Relaxed crystal structures

Ba2Ga (I4/mmm), relaxed in vdW-DF3-opt2:
{"group": "I4/mmm", "cell": {"a": 4.122, "c": 14.48}, "sites": [["Ba", "4e", 0, 0, 0.3729], ["Ga", "2a", 0, 0, 0]]}

Ho2Zn (I4/mmm), relaxed in vdW-DF3-opt2:
{"group": "I4/mmm", "cell": {"a": 3.498, "c": 11.943}, "sites": [["Ho", "4e", 0, 0, 0.3541], ["Zn", "2a", 0, 0, 0]]}

Ba2Tl (I4/mmm), relaxed in vdW-DF3-opt2:
{"group": "I4/mmm", "cell": {"a": 4.291, "c": 14.662}, "sites": [["Ba", "4e", 0, 0, 0.3679], ["Tl", "2a", 0, 0, 0]]}

Ba2Mg (I4/mmm), relaxed in vdW-DF3-opt2:
{"group": "I4/mmm", "cell": {"a": 4.341, "c": 14.942}, "sites": [["Ba", "4e", 0, 0, 0.3613], ["Mg", "2a", 0, 0, 0]]}

LaI2 (I4/mmm), relaxed in vdW-DF3-opt2:
{"group": "I4/mmm", "cell": {"a": 3.91, "c": 13.817}, "sites": [["La", "2a", 0, 0, 0], ["I", "4e", 0, 0, 0.3634]]}

Ca2Zn (I4/mmm), relaxed in vdW-DF3-opt2:
{"group": "I4/mmm", "cell": {"a": 3.673, "c": 12.917}, "sites": [["Ca", "4e", 0, 0, 0.364], ["Zn", "2a", 0, 0, 0]]}

Sc2Zn (I4/mmm), relaxed in vdW-DF3-opt2:
{"group": "I4/mmm", "cell": {"a": 3.262, "c": 11.457}, "sites": [["Sc", "4e", 0, 0, 0.3516], ["Zn", "2a", 0, 0, 0]]}
